Relaxed structures: Li3TlTe3

One point defect at a time was put into Li3TlTe3: Te vacancy; Tl vacancy. The perfect cell has 28 atoms. Its lattice was held, and the atoms relaxed.

Li3TlTe3 (Pm-3m), relaxed in r2SCAN (VASP):
{"group": "Pm-3m", "cell": {"a": 5.99}, "sites": [["Li", "3d", 0, 0, 0.5], ["Te", "3c", 0, 0.5, 0.5], ["Tl", "1b", 0.5, 0.5, 0.5]]}

A neutral Te vacancy in Li3TlTe3 (Pm-3m), 28-atom cell, relaxed in r2SCAN (VASP):
{"group": "I4/mmm", "cell": {"a": 11.98, "c": 11.98}, "sites": [["Li", "8f", 0.25, 0.25, 0.25], ["Li", "8i", 0, 0.2453, 0], ["Li", "8j", 0, 0.276, 0.5], ["Te", "2a", 0, 0, 0], ["Te", "4c", 0, 0.5, 0], ["Te", "16n", 0, 0.2454, 0.2688], ["Tl", "4d", 0, 0.5, 0.25], ["Tl", "4e", 0, 0, 0.2484]]}

A neutral Te vacancy in Li3TlTe3 (Pm-3m), 28-atom cell, relaxed in PBEsol (Quantum ESPRESSO):
{"group": "I4/mmm", "cell": {"a": 11.859, "c": 11.859}, "sites": [["Li", "8f", 0.25, 0.25, 0.25], ["Li", "8i", 0, 0.246, 0], ["Li", "8j", 0, 0.2747, 0.5], ["Te", "2a", 0, 0, 0], ["Te", "4c", 0, 0.5, 0], ["Te", "16n", 0, 0.2466, 0.2678], ["Tl", "4d", 0, 0.5, 0.25], ["Tl", "4e", 0, 0, 0.2493]]}

A neutral Tl vacancy in Li3TlTe3 (Pm-3m), 28-atom cell, relaxed in r2SCAN (VASP):
{"group": "Im-3m", "cell": {"a": 11.98}, "sites": [["Li", "24h", 0, 0.2475, 0.2475], ["Te", "12d", 0, 0.25, 0.5], ["Te", "12e", 0, 0, 0.2535], ["Tl", "6b", 0, 0, 0.5]]}

A neutral Tl vacancy in Li3TlTe3 (Pm-3m), 28-atom cell, relaxed in PBEsol (Quantum ESPRESSO):
{"group": "Im-3m", "cell": {"a": 11.859}, "sites": [["Li", "24h", 0, 0.2478, 0.2478], ["Te", "12d", 0, 0.25, 0.5], ["Te", "12e", 0, 0, 0.2502], ["Tl", "6b", 0, 0, 0.5]]}
